Relaxed crystal structures

Zr6O2N (Pnnm), relaxed in LDA:
{"group": "Pnnm", "cell": {"a": 5.088, "b": 5.584, "c": 9.653}, "sites": [["Zr", "4g", 0.2493, 0.173, 0], ["Zr", "8h", 0.2465, 0.6603, 0.1678], ["O", "4e", 0, 0, 0.165], ["N", "2c", 0, 0.5, 0]]}
